Relaxed point defects in PtSO4 (C2/c)

Each is one defect in a periodic cell, named by the atoms that it adds and removes. Nearby atoms may have rearranged, and its site needn't be the most stable one. Unless it was free, the lattice is the bulk crystal's, which may come from another functional.

One S vacancy (O40Pt10S9, charge -3, atomic moments summing to 0.7 μB), loosely relaxed in r2SCAN:
59
Lattice="5.3029 3.5396 -7.409 -1.9008 7.0791 7.2257 10.2063 -3.5396 -0.5498" pbc="T T T"
O 14.352 -0.571 -6.31
O 5.506 2.933 -5.421
O 7.751 1.352 -4.664
Pt 12.94 1.871 -4.166
Pt 5.856 1.683 -3.982
O 4.517 5.236 -4.02
O 10.915 2.163 -3.546
O 7.536 5.656 -3.457
O 4.07 2.085 -3.116
O 9.415 3.84 -2.683
O 6.134 7.342 -2.474
O 6.132 0.299 -2.38
S 10.644 3.038 -2.404
O 2.794 3.92 -2.235
S 7.318 6.471 -2.228
S 7.325 -0.513 -2.128
O 11.808 3.881 -2.136
S 3.912 2.977 -1.957
O 8.531 0.335 -1.876
O 8.539 7.21 -1.912
O 5.183 3.69 -1.676
O 10.362 2.239 -1.178
O 6.984 5.603 -1.074
O 7.119 -1.394 -0.983
O 3.645 9.211 -0.882
O 3.559 2.209 -0.755
Pt 8.541 1.785 -0.452
Pt 12.072 5.274 -0.528
Pt 8.578 8.797 -0.453
O 10.006 -1.901 -0.308
Pt 5.139 5.22 -0.308
Pt 1.571 1.87 -0.171
O 10.176 4.959 0.19
O 6.698 1.431 0.317
O 6.625 8.427 0.269
O 3.252 4.912 0.451
O 8.567 3.302 0.912
O 5.103 6.733 1.054
O 5.198 -0.23 1.176
O 1.653 3.313 1.286
S 9.761 4.093 1.298
S 6.254 7.602 1.412
S 6.364 0.588 1.495
O 10.93 3.247 1.646
S 2.886 4.063 1.598
O 7.587 -0.173 1.838
O 7.459 6.802 1.801
O 4.064 3.209 1.892
O 9.374 4.904 2.47
O 6.019 1.465 2.655
O 2.613 4.886 2.804
Pt 7.499 5.291 3.154
Pt 4.11 1.745 3.296
Pt 0.78 5.284 3.549
O 9.146 2.198 3.641
O 5.687 5.769 3.856
O 7.503 3.716 4.468
S 8.759 3.014 4.829
O -0.331 7.483 5.654

O in place of one S atom (O41Pt10S9, charge -8, atomic moments summing to 1.9 μB), loosely relaxed in r2SCAN:
60
Lattice="5.3029 3.5396 -7.409 -1.9008 7.0791 7.2257 10.2063 -3.5396 -0.5498" pbc="T T T"
O 10.498 3.169 -6.078
O 5.115 4.26 -5.134
O 6.289 3.612 -4.832
O 7.99 1.661 -4.502
Pt 13.137 1.757 -4.181
O 4.82 5.283 -4.057
Pt 9.491 5.204 -3.987
Pt 6.142 1.979 -3.742
O 11.142 1.892 -3.579
O 7.473 5.671 -3.264
O 4.267 2.203 -2.999
O 9.57 3.462 -2.682
O 6.107 0.287 -2.479
S 10.793 2.71 -2.383
O 5.992 7.372 -2.366
S 7.284 -0.621 -2.332
O 8.526 0.15 -2.211
O 11.938 3.576 -2.077
O 3.041 4.015 -2.063
S 7.253 6.581 -2.147
S 4.164 3.078 -1.804
O 5.427 3.739 -1.534
O 13.558 5.723 -1.396
O 7.105 -1.463 -1.161
O 10.54 1.811 -1.241
O 10.198 -2.521 -1.13
O 7.073 5.855 -0.883
Pt 11.714 5.269 -0.706
O 3.795 2.292 -0.611
Pt 8.586 1.553 -0.466
Pt 1.809 1.695 -0.39
Pt 5.074 -1.71 -0.299
O 9.914 4.557 -0.122
Pt 5.139 5.442 -0.074
O 6.649 1.229 0.315
O 6.366 8.792 0.317
O 11.413 6.659 0.486
O 3.141 5.018 0.574
O 8.431 3.197 1.106
O 1.714 3.158 1.165
S 9.608 4.038 1.236
O 4.927 7.154 1.323
S 6.417 0.43 1.525
S 6.168 7.924 1.468
S 2.816 4.041 1.623
O 7.353 7.056 1.637
O 7.618 -0.453 1.701
O 10.799 3.259 1.695
O 4.024 3.297 1.985
O 9.355 5.138 2.185
O 6.242 1.266 2.707
O 2.372 4.774 2.828
Pt 7.367 5.342 2.912
O 5.426 5.648 3.648
Pt 0.568 5.313 3.651
O 8.986 2.225 3.808
O 7.33 3.684 4.191
S 8.565 3.29 4.997
O 3.109 3.94 5.378
O -0.114 7.357 5.504

O in place of one S atom (O41Pt10S9, charge -7, atomic moments summing to 2.8 μB), loosely relaxed in r2SCAN:
60
Lattice="5.3029 3.5396 -7.409 -1.9008 7.0791 7.2257 10.2063 -3.5396 -0.5498" pbc="T T T"
Pt 10.433 1.768 -7.675
O 10.533 3.105 -6.053
O 5.056 4.159 -5.135
O 6.249 3.531 -4.842
O 8.005 1.602 -4.47
Pt 13.126 1.756 -4.146
O 4.791 5.202 -4.076
Pt 9.477 5.221 -4.003
Pt 6.159 1.917 -3.74
O 11.156 1.96 -3.509
O 7.435 5.697 -3.285
O 4.282 2.162 -3.003
O 9.57 3.535 -2.642
O 6.147 0.217 -2.488
O 5.984 7.425 -2.393
S 7.345 -0.646 -2.322
S 10.786 2.778 -2.33
O 8.582 0.121 -2.195
S 7.234 6.608 -2.169
O 3.039 3.965 -2.072
O 11.93 3.659 -2.007
S 4.177 3.043 -1.806
O 5.436 3.72 -1.568
O 13.531 5.762 -1.447
O 10.224 -2.484 -1.197
O 7.161 -1.53 -1.193
O 10.53 1.898 -1.178
O 7.035 5.887 -0.904
Pt 11.688 5.346 -0.736
O 3.836 2.258 -0.601
Pt 8.575 1.563 -0.461
Pt 1.839 1.696 -0.389
Pt 5.113 5.441 -0.123
O 9.872 4.74 -0.021
O 6.656 1.168 0.301
O 11.39 6.859 0.286
O 6.427 8.699 0.359
O 3.142 5.027 0.567
O 1.702 3.173 1.139
O 8.364 3.257 1.062
S 9.547 4.064 1.254
O 4.915 7.121 1.348
S 6.436 0.395 1.533
S 6.168 7.857 1.509
S 2.805 4.046 1.608
O 7.66 -0.451 1.732
O 10.753 3.287 1.652
O 7.345 6.947 1.704
O 4.015 3.307 1.98
O 9.293 5.075 2.322
O 6.243 1.263 2.687
O 2.353 4.782 2.811
Pt 7.37 5.323 2.948
Pt 0.559 5.332 3.607
O 5.519 5.638 3.618
O 8.987 2.306 3.746
O 7.304 3.721 4.163
S 8.587 3.327 4.966
O 3.114 3.937 5.369
O -0.073 7.324 5.553

S in place of one O atom (O39Pt10S11, charge -1, atomic moments summing to 1 μB), loosely relaxed in r2SCAN:
60
Lattice="5.3029 3.5396 -7.409 -1.9008 7.0791 7.2257 10.2063 -3.5396 -0.5498" pbc="T T T"
Pt 10.489 1.77 -7.643
O 13.773 -0.238 -6.558
S 4.78 4.109 -5.686
O 5.965 3.305 -5.419
O 8.01 1.48 -4.623
O 4.464 4.921 -4.486
Pt 12.856 1.749 -4.243
Pt 9.478 5.305 -4.046
Pt 5.967 1.761 -3.902
O 11.014 2.152 -3.495
O 7.656 5.774 -3.336
O 3.859 1.92 -3.228
O 9.506 3.833 -2.652
O 6.163 7.428 -2.476
O 6.056 0.197 -2.407
S 10.686 2.994 -2.331
O 2.671 3.833 -2.285
S 7.372 6.633 -2.161
S 7.279 -0.544 -2.129
S 3.768 2.832 -2.09
O 11.89 3.785 -1.987
O 8.574 7.455 -1.89
O 8.469 0.308 -1.841
S 5.581 3.634 -1.797
O 10.33 2.162 -1.16
O 7.051 -1.398 -0.926
O 7.102 5.837 -0.949
O 3.516 9.233 -0.856
O 3.48 2.132 -0.8
Pt 11.884 5.313 -0.656
Pt 8.489 1.763 -0.446
Pt 5.264 5.264 -0.284
Pt 1.631 1.796 -0.119
O 9.953 -2.081 0.008
O 10.042 4.905 0.072
O 6.661 1.346 0.31
O 6.74 8.44 0.252
O 3.385 4.84 0.41
O 8.516 3.252 0.929
O 5.175 -0.329 1.187
S 9.714 4.066 1.247
O 5.204 6.855 1.169
O 1.742 3.282 1.258
S 6.358 0.507 1.487
O 10.909 3.243 1.547
S 6.389 7.668 1.484
S 2.968 4.054 1.582
O 7.569 -0.281 1.802
O 7.584 6.818 1.808
O 4.132 3.21 1.958
O 9.387 4.896 2.421
O 6.022 1.344 2.663
O 2.624 4.932 2.727
Pt 7.551 5.314 3.155
Pt 0.789 5.324 3.499
O 9.142 2.16 3.679
O 5.723 5.705 3.915
O 7.543 3.773 4.486
S 8.752 2.998 4.837
O -0.294 7.389 5.727
